Relaxed crystal structures

Fe2O3 (Cmcm), relaxed in HSE06:
{"group": "Cmcm", "cell": {"a": 2.8, "b": 9.391, "c": 7.214}, "sites": [["Fe", "4a", 0, 0, 0], ["Fe", "4c", 0, 0.245, 0.25], ["O", "4c", 0, 0.8949, 0.25], ["O", "8f", 0, 0.3624, 0.5773]]}

Fe2SiO4 (Fd-3m), relaxed in HSE06:
{"group": "Fd-3m", "origin": 2, "cell": {"a": 8.232}, "sites": [["Si", "8a", 0.125, 0.125, 0.125], ["Fe", "16d", 0.5, 0.5, 0.5], ["O", "32e", 0.2408, 0.2408, 0.2408]]}

Fe2TiO4 (Fd-3m), relaxed in HSE06:
{"group": "Fd-3m", "origin": 2, "cell": {"a": 8.515}, "sites": [["Ti", "8a", 0.125, 0.125, 0.125], ["Fe", "16d", 0.5, 0.5, 0.5], ["O", "32e", 0.2489, 0.2489, 0.2489]]}

Fe2SiO4 (Pnma), relaxed in HSE06:
{"group": "Pnma", "cell": {"a": 10.501, "b": 6.08, "c": 4.822}, "sites": [["Fe", "4a", 0, 0, 0], ["Fe", "4c", 0.2194, 0.25, 0.4857], ["Si", "4c", 0.4028, 0.25, 0.9303], ["O", "4c", 0.0464, 0.25, 0.7096], ["O", "4c", 0.4087, 0.25, 0.2673], ["O", "8d", 0.1655, 0.5356, 0.2904]]}
